Relaxed point defects in CuLi3Ga4Si8O24 (P1)

Each is one defect in a periodic cell, named by the atoms that it adds and removes. Nearby atoms may have rearranged, and its site needn't be the most stable one. Unless it was free, the lattice is the bulk crystal's, which may come from another functional.

Ga in place of one O atom (Cu2Ga9Li6O47Si16, charge -1), loosely relaxed in r2SCAN:
80
Lattice="-9.5562 -0.0107 0.0019 1.7934 -8.6206 -4.9258 -1.8127 -8.6338 4.9418" pbc="T T T"
O -4.598 -10.056 -4.061
O 0.341 -8.509 -4.045
Si 0.895 -9.995 -3.837
Cu -5.646 -8.276 -3.754
Si -3.004 -10.028 -3.665
Ga -1.076 -7.285 -3.622
O -7.139 -10.154 -3.245
O -2.415 -8.6 -3.216
O -2.378 -5.726 -3.064
O -0.072 -10.89 -2.877
O -4.867 -6.205 -2.466
O -2.897 -10.993 -2.356
O -7.736 -6.305 -2.069
O -5.411 -11.505 -1.793
O -5.353 -8.632 -1.666
O -0.686 -7.157 -1.686
O -0.536 -13.019 -1.561
O -0.485 -4.455 -1.491
Si -0.003 -11.53 -1.375
Si 0.007 -2.946 -1.355
Li -6.688 -12.979 -1.325
Ga -6.69 -9.966 -1.344
Li -6.711 -4.371 -1.303
Si -3.813 -3.043 -1.317
Li -1.983 -8.706 -1.154
Si -8.694 -7.248 -1.161
Si -4.811 -7.212 -1.176
Ga -1.985 -14.124 -1.113
Si -3.887 -11.473 -1.142
O -8.172 -8.751 -1.092
Ga -1.946 -5.608 -1.126
O -8.024 -11.491 -0.822
O -8.012 -2.867 -0.762
O -3.202 -15.589 -0.567
O -3.328 -12.878 -0.614
O -3.26 -7.182 -0.624
O -3.22 -4.354 -0.579
O -0.995 -10.646 -0.437
O -0.956 -2.05 -0.396
O -5.766 -15.335 0.014
O -5.765 -6.67 0.028
O -3.923 -1.97 -0.014
O -3.9 -10.447 0.103
O -8.66 -15.261 0.398
O -8.619 -6.678 0.387
O -6.253 -12.945 0.607
O -6.352 -10.122 0.566
O -6.201 -4.204 0.684
O -1.583 -14.362 0.837
O -1.535 -5.819 0.814
O -1.43 -8.536 0.91
Cu -7.774 -8.585 1.028
Si -0.934 -10.042 1.078
Ga -7.598 -11.698 1.155
Ga -7.597 -3.018 1.191
Si -5.724 -14.295 1.268
Ga -2.857 -7.334 1.318
Si -5.69 -5.599 1.262
Li -2.801 -4.271 1.334
Si -9.604 -14.315 1.362
Li -3.003 -12.768 1.388
Si -4.864 -10.024 1.445
Si -9.557 -5.757 1.38
O -9.066 -12.84 1.47
O -8.942 -10.181 1.572
O -8.982 -4.286 1.567
O -4.104 -8.625 1.831
O -4.163 -5.692 1.845
O -1.827 -10.967 2.075
O -4.525 -11.379 2.399
O -6.676 -5.979 2.514
O -9.523 -6.442 2.861
O -7.069 -12.024 2.98
Ga -6.594 -9.211 3.06
O -2.52 -7.051 3.252
Ga -8.717 -9.879 3.719
Si -6.526 -7.084 3.726
Li -3.694 -8.557 3.788
Si -10.564 -7.263 3.809
O -10.26 -8.82 3.895

Ga in place of one O atom (Cu2Ga9Li6O47Si16, charge -3), loosely relaxed in r2SCAN:
80
Lattice="-9.5562 -0.0107 0.0019 1.7934 -8.6206 -4.9258 -1.8127 -8.6338 4.9418" pbc="T T T"
O -4.636 -10.055 -4.057
O 0.353 -8.502 -4.142
Si -2.968 -9.979 -3.851
Si 0.903 -9.978 -3.844
Cu -5.644 -8.315 -3.751
Ga -1.068 -7.275 -3.695
O -7.142 -10.112 -3.232
O -2.325 -8.597 -3.226
O -2.351 -5.764 -3.147
O -0.052 -10.789 -2.82
O -4.841 -6.304 -2.526
O -2.951 -10.773 -2.336
O -7.738 -6.376 -2.061
O -5.425 -11.487 -1.771
O -0.668 -7.178 -1.691
O -0.542 -12.99 -1.6
O -5.402 -8.645 -1.611
O -0.452 -4.474 -1.523
Si -0.001 -11.513 -1.371
Si 0.016 -2.96 -1.36
Li -6.616 -13.025 -1.324
Ga -6.727 -9.97 -1.259
Li -6.742 -4.312 -1.296
Si -3.811 -3.084 -1.31
Si -3.881 -11.364 -1.166
Li -2.038 -8.856 -1.249
Si -4.807 -7.233 -1.179
Ga -1.892 -5.682 -1.193
Ga -2.005 -14.056 -1.149
Si -8.69 -7.301 -1.108
O -8.2 -8.798 -1.031
O -8.029 -11.523 -0.808
O -3.254 -4.539 -0.798
O -8.009 -2.84 -0.79
O -3.193 -15.472 -0.64
O -3.282 -12.76 -0.633
O -3.257 -7.264 -0.64
O -1.004 -10.661 -0.417
O -0.954 -2.131 -0.352
O -5.779 -15.328 -0.068
O -5.747 -6.616 -0.002
O -3.889 -10.383 0.118
O -3.86 -2.544 0.309
O -8.674 -15.298 0.4
O -8.636 -6.667 0.41
O -6.266 -12.982 0.612
O -6.336 -10.222 0.612
O -6.257 -4.19 0.648
O -1.569 -14.367 0.828
O -1.545 -5.812 0.775
O -1.428 -8.543 0.928
Si -0.929 -10.049 1.093
Li -2.99 -4.12 1.14
Si -5.711 -14.342 1.219
Ga -7.586 -11.691 1.177
Si -5.699 -5.553 1.243
Ga -7.591 -2.955 1.193
Ga -2.861 -7.339 1.292
Si -9.604 -14.352 1.384
Li -3.091 -12.69 1.371
Si -9.581 -5.714 1.363
O -9.044 -12.888 1.502
Si -4.881 -10.034 1.461
O -8.994 -4.245 1.529
O -8.961 -10.246 1.589
Cu -7.597 -8.328 1.692
O -4.143 -8.609 1.839
O -4.161 -5.638 1.796
O -1.861 -10.954 2.081
O -4.513 -11.425 2.368
O -6.645 -5.864 2.541
O -9.572 -6.352 2.87
O -7.086 -12.042 2.986
O -2.53 -7.033 3.223
Ga -6.397 -9.334 3.43
Ga -8.671 -9.818 3.627
Si -6.527 -7.127 3.649
O -10.257 -8.804 3.826
Li -3.804 -8.449 3.764
Si -10.58 -7.248 3.789

Ga in place of one O atom (Cu2Ga9Li6O47Si16, charge -2, atomic moments summing to 0.6 μB), loosely relaxed in r2SCAN:
80
Lattice="-9.5562 -0.0107 0.0019 1.7934 -8.6206 -4.9258 -1.8127 -8.6338 4.9418" pbc="T T T"
O 0.347 -8.511 -4.121
O -4.586 -10.056 -4.033
Si 0.908 -9.984 -3.833
Si -2.974 -10.086 -3.689
Cu -5.704 -8.322 -3.719
Ga -1.076 -7.295 -3.697
O -2.357 -8.649 -3.293
O -7.13 -10.104 -3.219
O -2.361 -5.795 -3.144
O -0.047 -10.814 -2.819
O -4.847 -6.32 -2.545
O -2.9 -10.914 -2.284
O -7.745 -6.369 -2.081
O -5.418 -11.494 -1.76
O -0.682 -7.191 -1.703
O -0.543 -12.995 -1.569
O -5.376 -8.658 -1.588
O -0.462 -4.466 -1.543
Si 0.003 -11.516 -1.354
Si 0.016 -2.955 -1.357
Li -6.657 -13 -1.321
Li -6.726 -4.329 -1.297
Si -3.814 -3.055 -1.312
Ga -6.724 -9.954 -1.236
Li -1.996 -8.802 -1.208
Si -4.808 -7.226 -1.185
Ga -1.911 -5.665 -1.194
Ga -1.996 -14.1 -1.145
Si -3.889 -11.459 -1.131
Si -8.696 -7.284 -1.126
O -8.181 -8.771 -0.992
O -8.018 -11.505 -0.797
O -3.251 -4.49 -0.768
O -8.009 -2.84 -0.767
O -3.207 -15.544 -0.659
O -3.318 -12.855 -0.599
O -3.256 -7.242 -0.645
O -0.989 -10.642 -0.409
O -0.952 -2.129 -0.345
O -5.768 -15.358 -0.086
O -5.75 -6.576 -0.029
O -3.83 -10.427 0.104
O -3.866 -2.419 0.259
O -8.673 -15.266 0.386
O -8.655 -6.617 0.379
O -6.268 -12.997 0.601
O -6.294 -10.225 0.638
O -6.217 -4.143 0.658
O -1.583 -14.379 0.818
O -1.56 -5.784 0.776
O -1.427 -8.521 0.933
Si -0.913 -10.025 1.1
Si -5.715 -14.363 1.2
Ga -7.586 -11.699 1.173
Si -5.679 -5.528 1.223
Li -2.923 -4.125 1.164
Ga -7.598 -2.963 1.209
Ga -2.866 -7.32 1.29
Si -9.614 -14.336 1.37
Li -3.024 -12.762 1.388
Si -4.807 -10.057 1.405
Si -9.596 -5.695 1.359
O -9.067 -12.863 1.498
O -8.933 -10.194 1.583
Cu -7.797 -8.252 1.619
O -9.003 -4.231 1.552
O -4.147 -8.618 1.807
O -4.151 -5.646 1.795
O -1.837 -10.929 2.095
O -4.506 -11.389 2.389
O -6.642 -5.832 2.51
O -9.573 -6.371 2.849
O -7.08 -12.023 2.977
Ga -6.48 -9.304 3.233
O -2.537 -7.044 3.221
Si -6.541 -7.087 3.594
Ga -8.699 -9.837 3.687
Li -3.797 -8.501 3.751
Si -10.582 -7.244 3.789
O -10.262 -8.8 3.868

Ga in place of one Li atom (Cu2Ga9Li5O48Si16, charge +2), loosely relaxed in r2SCAN:
80
Lattice="-9.5562 -0.0107 0.0019 1.7934 -8.6206 -4.9258 -1.8127 -8.6338 4.9418" pbc="T T T"
O 0.251 -8.562 -4.112
Si 0.92 -10.03 -3.798
Si -2.938 -10.018 -3.737
Cu -5.763 -8.412 -3.726
Ga -1.164 -7.256 -3.548
O -7.114 -10.172 -3.273
O -2.457 -8.592 -3.189
O -2.408 -5.733 -3.08
O -0.039 -10.966 -2.898
O -2.863 -11.054 -2.47
O -4.911 -6.173 -2.433
O -7.804 -6.296 -2.086
O -5.401 -11.489 -1.838
O -5.348 -8.674 -1.738
O -0.727 -7.15 -1.674
O -0.532 -13.067 -1.546
O -0.614 -4.38 -1.486
Si 0.02 -11.573 -1.365
Si 0.016 -2.93 -1.394
Li -6.692 -12.986 -1.308
Si -3.859 -11.53 -1.266
Ga -6.717 -9.951 -1.313
Li -6.724 -4.417 -1.31
O -8.218 -8.787 -1.188
Li -1.987 -8.712 -1.156
Si -8.72 -7.275 -1.164
Si -4.843 -7.247 -1.204
Si -3.887 -2.971 -1.245
Ga -2.002 -14.137 -1.133
Ga -2.016 -5.598 -1.123
O -7.997 -11.494 -0.799
O -8.023 -2.879 -0.789
O -3.382 -12.956 -0.698
O -3.282 -15.929 -0.642
O -3.299 -7.216 -0.612
O -3.386 -4.361 -0.636
O -0.933 -1.853 -0.503
O -0.928 -10.659 -0.411
O -3.726 -1.812 -0.07
O -5.787 -15.345 0.016
O -3.797 -10.49 0.008
O -5.788 -6.793 0.039
O -8.706 -15.182 0.368
O -8.668 -6.688 0.369
O -6.309 -10.066 0.643
O -6.256 -1.551 0.596
O -6.275 -12.901 0.724
O -6.211 -4.321 0.715
O -1.65 -14.419 0.78
O -1.595 -5.796 0.8
O -1.482 -8.549 0.933
Si -0.9 -10.028 1.093
Ga -7.58 -3.064 1.146
Ga -7.649 -11.654 1.154
Si -4.78 -10.102 1.237
Cu -7.675 -8.352 1.224
Si -5.772 -14.309 1.28
Li -2.95 -12.838 1.339
Ga -2.856 -7.321 1.285
Si -9.593 -5.736 1.339
Si -5.718 -5.731 1.274
Li -2.859 -4.274 1.328
Si -9.652 -14.295 1.355
O -9.104 -12.815 1.524
O -9.005 -4.272 1.526
O -8.925 -10.127 1.695
O -4.168 -5.842 1.881
O -1.856 -10.942 2.05
O -4.181 -8.744 1.983
O -4.71 -11.17 2.464
O -6.688 -6.204 2.5
O -9.587 -6.397 2.83
O -7.232 -11.535 3.111
O -7.135 -8.712 3.231
O -2.509 -7.311 3.308
Ga -8.517 -9.995 3.633
Si -6.672 -7.268 3.725
Si -10.467 -7.283 3.842
Ga -3.77 -8.737 3.858
O -9.913 -8.759 4.051

Ga in place of one Li atom (Cu2Ga9Li5O48Si16, charge +1, atomic moments summing to 0.8 μB), loosely relaxed in r2SCAN:
80
Lattice="-9.5562 -0.0107 0.0019 1.7934 -8.6206 -4.9258 -1.8127 -8.6338 4.9418" pbc="T T T"
O 0.321 -8.579 -4.078
Si 0.909 -10.072 -3.77
Si -2.972 -10.032 -3.704
Cu -5.815 -8.388 -3.707
Ga -1.119 -7.302 -3.585
O -7.117 -10.163 -3.206
O -2.461 -8.594 -3.212
O -2.379 -5.763 -3.126
O -0.076 -10.897 -2.787
O -4.894 -6.208 -2.495
O -2.901 -11.025 -2.41
O -7.777 -6.363 -2.117
O -5.423 -11.515 -1.806
O -5.331 -8.685 -1.702
O -0.708 -7.192 -1.694
O -0.523 -4.475 -1.585
O -0.543 -13.058 -1.528
Li -6.728 -12.995 -1.29
Si -0.005 -11.569 -1.303
Ga -6.723 -9.957 -1.29
Li -6.695 -4.419 -1.299
Si -3.874 -2.959 -1.253
Si 0.036 -3.002 -1.337
Ga -2.001 -14.152 -1.153
Si -3.886 -11.551 -1.228
Li -1.975 -8.737 -1.164
Si -8.709 -7.284 -1.159
Si -4.819 -7.239 -1.233
Ga -1.98 -5.615 -1.179
O -8.196 -8.786 -1.055
O -8.017 -11.514 -0.759
O -7.979 -2.914 -0.78
O -3.287 -15.841 -0.655
O -3.387 -12.98 -0.694
O -3.267 -7.195 -0.67
O -3.352 -4.383 -0.746
O -0.96 -10.693 -0.324
O -0.908 -2.208 -0.281
O -5.801 -15.303 -0.041
O -3.806 -10.527 0.04
O -5.774 -6.692 -0.039
O -3.791 -1.967 0.04
O -8.689 -15.181 0.337
O -8.666 -6.637 0.347
O -6.34 -10.08 0.634
O -6.301 -1.505 0.631
O -6.246 -12.882 0.741
O -6.204 -4.269 0.74
O -1.624 -14.431 0.773
O -1.588 -5.774 0.77
O -1.482 -8.536 0.938
Si -5.742 -14.307 1.249
Ga -7.639 -11.652 1.176
Si -4.806 -10.027 1.212
Si -0.924 -10.018 1.16
Cu -7.71 -8.359 1.229
Ga -2.865 -7.286 1.239
Si -5.706 -5.695 1.243
Ga -7.596 -3.042 1.169
Si -9.633 -14.316 1.345
Li -2.899 -12.874 1.326
Si -9.596 -5.72 1.334
Li -2.853 -4.215 1.287
O -9.08 -12.841 1.548
O -9.012 -4.26 1.546
O -8.937 -10.133 1.725
O -4.291 -8.561 1.704
O -4.16 -5.767 1.836
O -1.868 -10.901 2.15
O -6.677 -6.229 2.442
O -4.732 -11.045 2.482
O -9.58 -6.401 2.812
O -7.23 -11.534 3.118
O -7.131 -8.712 3.25
O -2.513 -7.218 3.256
Ga -8.526 -9.994 3.649
Si -6.66 -7.254 3.702
Ga -3.798 -8.7 3.751
Si -10.489 -7.285 3.809
O -9.964 -8.774 4.005

Ga in place of one Cu atom (CuGa9Li6O48Si16, charge +2), loosely relaxed in r2SCAN:
80
Lattice="-9.5562 -0.0107 0.0019 1.7934 -8.6206 -4.9258 -1.8127 -8.6338 4.9418" pbc="T T T"
O 0.321 -8.488 -4.003
Si 0.859 -9.969 -3.837
Ga -5.83 -8.569 -3.821
Si -2.91 -9.99 -3.687
Ga -1.093 -7.297 -3.589
O -7.102 -9.962 -3.285
O -2.436 -8.579 -3.128
O -2.36 -5.735 -3.086
O -0.005 -10.898 -2.842
O -2.89 -11.079 -2.481
O -4.89 -6.087 -2.447
O -5.429 -8.51 -1.958
O -7.756 -6.325 -2.042
O -5.415 -11.426 -1.859
O -0.693 -7.162 -1.645
O -0.567 -13.037 -1.514
O -0.522 -4.425 -1.488
Li -6.723 -12.98 -1.303
Si -0.002 -11.553 -1.345
Si -3.863 -11.531 -1.25
Ga -6.75 -9.957 -1.261
Li -6.656 -4.444 -1.312
Si -3.824 -2.941 -1.252
Si 0.029 -2.94 -1.345
Si -4.814 -7.15 -1.22
Ga -2.021 -14.207 -1.118
Li -1.942 -8.698 -1.121
Si -8.71 -7.219 -1.073
Ga -1.962 -5.605 -1.123
O -8.108 -8.693 -0.89
O -8.002 -11.472 -0.793
O -7.971 -2.847 -0.753
O -3.389 -12.949 -0.683
O -3.337 -4.356 -0.689
O -3.315 -15.788 -0.587
O -3.292 -7.221 -0.626
O -0.925 -10.607 -0.392
O -0.899 -1.993 -0.398
O -3.78 -10.443 -0.033
O -5.797 -6.749 0.005
O -3.801 -1.877 -0.008
O -5.848 -15.467 0.099
O -8.676 -6.51 0.395
O -8.661 -15.4 0.516
O -6.267 -10.118 0.611
O -6.218 -12.919 0.65
O -6.224 -4.31 0.728
O -6.299 -1.338 0.675
O -1.582 -14.39 0.805
O -1.627 -5.779 0.828
O -1.434 -8.519 1.024
Ga -7.583 -11.672 1.14
Si -0.897 -10.018 1.129
Si -4.734 -10.019 1.227
Cu -7.605 -8.382 1.23
Ga -7.611 -3.137 1.163
Si -5.707 -14.301 1.268
Li -2.883 -12.857 1.346
Ga -2.897 -7.349 1.339
Si -5.738 -5.734 1.296
Li -2.92 -4.287 1.333
Si -9.617 -14.336 1.404
Si -9.647 -5.672 1.391
O -8.99 -12.885 1.506
O -9.093 -4.182 1.6
O -8.916 -10.169 1.714
O -4.261 -8.6 1.793
O -4.195 -5.789 1.873
O -1.822 -10.959 2.088
O -4.677 -11.088 2.464
O -6.726 -6.19 2.523
O -9.578 -6.324 2.903
O -7.19 -11.529 3.107
O -7.138 -8.69 3.221
O -2.494 -7.199 3.306
Ga -8.449 -10.036 3.575
Li -3.829 -8.666 3.788
Si -6.646 -7.257 3.765
Si -10.521 -7.244 3.831
O -9.841 -8.705 4.149

Ga in place of one Cu atom (CuGa9Li6O48Si16, charge +1, atomic moments summing to 0.8 μB), loosely relaxed in r2SCAN:
80
Lattice="-9.5562 -0.0107 0.0019 1.7934 -8.6206 -4.9258 -1.8127 -8.6338 4.9418" pbc="T T T"
O 0.367 -8.484 -3.981
Si 0.897 -9.973 -3.798
Si -2.93 -10.015 -3.669
Ga -5.784 -8.525 -3.73
Ga -1.083 -7.302 -3.615
O -7.083 -10.057 -3.229
O -2.453 -8.577 -3.17
O -2.366 -5.741 -3.089
O -0.014 -10.882 -2.818
O -4.865 -6.261 -2.476
O -2.906 -11.039 -2.411
O -7.742 -6.38 -2.152
O -5.432 -11.502 -1.809
O -5.309 -8.714 -1.654
O -0.687 -7.166 -1.682
O -0.577 -13.027 -1.535
O -0.538 -4.405 -1.507
Li -6.737 -13.04 -1.261
Si -0.001 -11.555 -1.331
Li -6.716 -4.39 -1.293
Si 0.018 -2.923 -1.333
Si -3.885 -11.567 -1.218
Ga -6.734 -9.982 -1.214
Si -8.688 -7.243 -1.155
Si -4.793 -7.246 -1.18
Si -3.858 -2.948 -1.225
Ga -2.002 -14.226 -1.141
Li -1.931 -8.688 -1.134
Ga -1.971 -5.607 -1.148
O -8.129 -8.725 -0.933
O -8.013 -11.504 -0.755
O -3.396 -13.001 -0.714
O -3.368 -4.38 -0.714
O -7.991 -2.833 -0.747
O -3.272 -15.823 -0.62
O -3.256 -7.209 -0.618
O -0.933 -10.633 -0.364
O -0.909 -1.993 -0.366
O -5.787 -15.325 -0.011
O -5.78 -6.691 -0.027
O -3.798 -10.558 0.057
O -3.788 -1.931 0.052
O -8.686 -15.034 0.281
O -8.639 -6.51 0.308
O -6.311 -10.138 0.677
O -6.218 -4.27 0.738
O -6.304 -1.421 0.677
O -1.627 -14.356 0.798
O -6.257 -12.909 0.77
O -1.599 -5.764 0.783
O -1.44 -8.514 0.972
Si -0.904 -10.005 1.14
Ga -7.623 -11.657 1.198
Cu -7.643 -8.339 1.227
Ga -7.613 -3.095 1.185
Si -9.64 -14.264 1.346
Si -5.72 -14.322 1.276
Li -2.908 -12.856 1.324
Si -4.767 -10.033 1.256
Ga -2.892 -7.345 1.319
Si -9.61 -5.683 1.319
Si -5.709 -5.697 1.262
Li -2.878 -4.283 1.316
O -9.08 -12.798 1.618
O -9.074 -4.198 1.565
O -8.925 -10.118 1.729
O -4.272 -8.596 1.756
O -4.169 -5.763 1.84
O -1.845 -10.903 2.117
O -4.692 -11.049 2.532
O -6.684 -6.219 2.459
O -9.538 -6.392 2.785
O -7.219 -11.509 3.149
O -7.13 -8.686 3.248
O -2.494 -7.191 3.248
Ga -8.493 -9.98 3.61
Si -6.606 -7.244 3.728
Li -3.777 -8.691 3.777
Si -10.509 -7.199 3.789
O -9.894 -8.677 4.12

Ga in place of one Si atom (Cu2Ga9Li6O48Si15, charge -1), loosely relaxed in r2SCAN:
80
Lattice="-9.5562 -0.0107 0.0019 1.7934 -8.6206 -4.9258 -1.8127 -8.6338 4.9418" pbc="T T T"
O 0.342 -8.511 -3.967
Si -2.902 -10.078 -3.767
Si 0.904 -9.998 -3.793
Cu -5.773 -8.425 -3.717
Ga -1.112 -7.335 -3.565
O -7.12 -10.188 -3.222
O -2.447 -8.664 -3.162
O -2.415 -5.764 -3.054
O -0.049 -10.935 -2.859
O -2.83 -11.2 -2.58
O -4.91 -6.156 -2.413
O -7.8 -6.306 -2.054
O -5.368 -11.497 -1.845
O -5.396 -8.625 -1.74
O -0.741 -7.158 -1.653
O -0.598 -13.027 -1.506
O -0.575 -4.416 -1.461
Li -6.689 -13.002 -1.3
Si -0.001 -11.561 -1.348
Si -3.802 -11.515 -1.294
Ga -6.733 -9.961 -1.299
Li -6.688 -4.35 -1.308
Si -3.801 -2.991 -1.277
Si -0.002 -2.934 -1.341
Si -4.84 -7.227 -1.178
Ga -2.018 -14.203 -1.076
O -8.226 -8.784 -1.125
Li -2.172 -8.828 -1.062
Si -8.739 -7.283 -1.145
Ga -2.011 -5.624 -1.102
O -8.018 -11.559 -0.808
O -8.007 -2.858 -0.784
O -3.294 -15.778 -0.551
O -3.377 -12.925 -0.648
O -3.3 -7.205 -0.597
O -3.397 -4.404 -0.613
O -0.892 -10.622 -0.366
O -0.904 -1.971 -0.389
O -3.618 -10.316 -0.232
O -3.712 -1.882 -0.066
O -5.807 -15.36 0.035
O -5.793 -6.744 0.042
O -8.673 -15.079 0.392
O -8.679 -6.691 0.389
O -6.446 -10.108 0.585
O -6.243 -1.556 0.598
O -6.281 -12.932 0.711
O -6.274 -4.323 0.7
O -1.595 -5.792 0.831
O -1.631 -14.359 0.851
O -1.471 -8.531 0.999
Si -0.907 -10.012 1.146
Ga -7.603 -11.623 1.157
Ga -4.705 -9.996 1.211
Cu -7.529 -8.375 1.207
Ga -7.603 -3.042 1.155
Si -5.765 -14.323 1.292
Si -5.724 -5.7 1.294
Si -9.646 -14.257 1.403
Li -3.087 -12.776 1.416
Ga -2.894 -7.328 1.39
Si -9.597 -5.74 1.363
Li -2.928 -4.25 1.374
O -9.006 -4.274 1.528
O -9.057 -12.791 1.616
O -8.941 -10.11 1.754
O -4.195 -5.705 1.895
O -4.254 -8.447 1.96
O -1.856 -10.951 2.086
O -4.586 -11.333 2.46
O -6.69 -6.195 2.516
O -9.539 -6.367 2.864
O -7.173 -11.509 3.107
O -7.115 -8.68 3.272
O -2.471 -7.129 3.332
Ga -8.5 -9.951 3.648
Li -3.763 -8.643 3.841
Si -6.615 -7.243 3.769
Si -10.489 -7.209 3.876
O -9.889 -8.68 4.12

Si in place of one O atom (Cu2Ga8Li6O47Si17, charge +2), loosely relaxed in r2SCAN:
80
Lattice="-9.5562 -0.0107 0.0019 1.7934 -8.6206 -4.9258 -1.8127 -8.6338 4.9418" pbc="T T T"
O 0.36 -8.502 -3.99
Si -2.934 -9.983 -3.755
Si 0.91 -9.996 -3.836
Cu -5.747 -8.419 -3.743
Ga -1.046 -7.278 -3.584
O -7.107 -10.14 -3.268
O -2.417 -8.555 -3.252
O -2.379 -5.724 -3.04
O -0.048 -10.937 -2.911
O -2.871 -10.957 -2.443
O -4.883 -6.178 -2.387
O -7.717 -6.367 -2.073
O -5.366 -11.454 -1.824
O -5.398 -8.628 -1.69
O -0.519 -13.051 -1.572
O -0.703 -7.164 -1.648
Si -0.005 -11.548 -1.394
Ga -6.724 -9.999 -1.365
O -0.501 -4.447 -1.438
Li -6.647 -13.004 -1.344
Li -6.728 -4.446 -1.33
Si 0.016 -2.948 -1.349
Si -3.827 -11.455 -1.222
Li -2.016 -8.699 -1.183
Si -8.7 -7.267 -1.165
Si -3.889 -3.094 -1.234
Ga -1.944 -14.12 -1.068
Si -4.85 -7.224 -1.125
Ga -1.952 -5.595 -1.144
O -8.192 -8.783 -1.024
O -8.023 -11.52 -0.84
O -7.982 -2.866 -0.814
O -3.165 -15.557 -0.552
O -3.278 -12.828 -0.618
O -3.331 -4.427 -0.56
O -3.305 -7.225 -0.536
O -0.988 -10.651 -0.448
O -0.907 -1.961 -0.439
O -3.817 -1.89 -0.104
O -5.765 -15.324 0.051
O -3.839 -10.386 0.059
O -5.805 -6.717 0.105
O -8.654 -15.253 0.374
O -8.614 -6.694 0.391
O -6.399 -10.263 0.591
O -6.106 -4.173 0.632
O -6.285 -1.434 0.619
O -6.254 -12.949 0.68
O -1.493 -5.755 0.793
O -1.572 -14.361 0.864
Cu -7.961 -8.59 1.009
O -1.586 -8.596 0.971
Ga -7.655 -11.773 1.103
Si -1.012 -10.084 1.079
Ga -7.535 -3.003 1.139
Si -5.739 -14.311 1.334
Si -4.903 -10.298 1.266
Ga -2.723 -7.133 1.322
Si -5.653 -5.566 1.262
Li -2.773 -4.209 1.344
Si -9.585 -14.355 1.369
Li -2.871 -12.86 1.384
Si -9.503 -5.695 1.359
O -9.067 -12.872 1.546
O -8.926 -4.23 1.498
O -9.013 -10.207 1.625
O -4.129 -5.784 1.874
O -1.9 -11.028 2.054
O -4.987 -8.915 2.192
O -4.702 -11.41 2.425
O -6.637 -5.761 2.575
Si -6.606 -8.786 2.794
O -9.505 -6.346 2.847
O -7.21 -11.732 3.065
O -2.448 -7.228 3.229
Ga -8.518 -10.09 3.579
Si -10.449 -7.277 3.794
Si -6.482 -6.842 3.789
Li -3.676 -8.647 3.911
O -9.825 -8.736 3.968

Si in place of one O atom (Cu2Ga8Li6O47Si17, charge +4), loosely relaxed in r2SCAN:
80
Lattice="-9.5562 -0.0107 0.0019 1.7934 -8.6206 -4.9258 -1.8127 -8.6338 4.9418" pbc="T T T"
O 0.345 -8.502 -3.985
Si 0.881 -9.996 -3.777
Si -2.95 -10.064 -3.676
Cu -5.733 -8.455 -3.707
Ga -1.117 -7.382 -3.565
O -7.123 -10.182 -3.253
O -2.494 -8.63 -3.128
O -2.395 -5.743 -3.067
O -0.053 -10.89 -2.792
O -2.893 -11.174 -2.446
O -4.935 -6.246 -2.448
O -7.717 -6.431 -2.133
O -5.444 -11.582 -1.811
O -5.31 -8.772 -1.703
O -0.696 -7.19 -1.676
O -0.507 -13.07 -1.563
O -0.582 -4.436 -1.489
Ga -6.786 -10.001 -1.386
Li -6.882 -13.032 -1.29
Si -3.906 -11.674 -1.303
Si 0.007 -11.57 -1.319
Si -4.771 -7.34 -1.258
Li -6.892 -4.483 -1.336
Si -0.068 -2.945 -1.309
Li -1.905 -8.704 -1.157
Si -8.691 -7.306 -1.16
Si -3.885 -2.962 -1.184
Ga -1.722 -14.38 -1.118
Ga -2.001 -5.622 -1.148
Si -4.426 -14.709 -0.993
O -8.126 -8.781 -0.948
O -3.569 -13.242 -0.839
O -8.006 -11.501 -0.705
O -3.454 -4.426 -0.706
O -8.07 -2.921 -0.75
O -3.239 -15.737 -0.617
O -3.276 -7.217 -0.627
O -0.968 -2.003 -0.354
O -0.96 -10.742 -0.324
O -5.759 -14.868 -0.115
O -3.751 -1.903 0.045
O -3.682 -10.853 0.082
O -5.76 -6.984 0.135
O -8.647 -15.016 0.244
O -8.636 -6.551 0.292
O -6.193 -4.299 0.513
O -6.154 -10.007 0.6
O -6.276 -1.576 0.646
O -1.591 -14.36 0.8
O -1.599 -5.769 0.779
O -1.537 -8.584 0.916
O -6.201 -12.675 1.033
Si -0.964 -10.057 1.142
Ga -7.751 -11.644 1.239
Si -4.619 -10.306 1.241
Si -5.613 -5.61 1.168
Ga -7.627 -3.095 1.165
Si -6.215 -8.407 1.299
Ga -2.806 -7.275 1.275
Si -9.598 -5.704 1.282
Li -2.806 -4.192 1.315
Si -9.604 -14.321 1.365
Si -5.771 -14.173 1.391
Li -2.77 -12.937 1.486
O -4.485 -8.674 1.627
O -9.041 -4.259 1.623
O -9.1 -12.835 1.666
O -8.987 -10.104 1.769
O -4.114 -5.811 1.813
Cu -8.181 -8.085 2.04
O -1.914 -10.913 2.143
O -6.638 -5.998 2.382
O -4.629 -11.101 2.61
O -9.512 -6.575 2.687
O -7.212 -11.346 3.128
O -2.451 -7.302 3.232
Ga -8.635 -10.16 3.725
Si -10.453 -7.285 3.82
Li -3.804 -8.814 3.943
O -9.781 -8.707 4.133
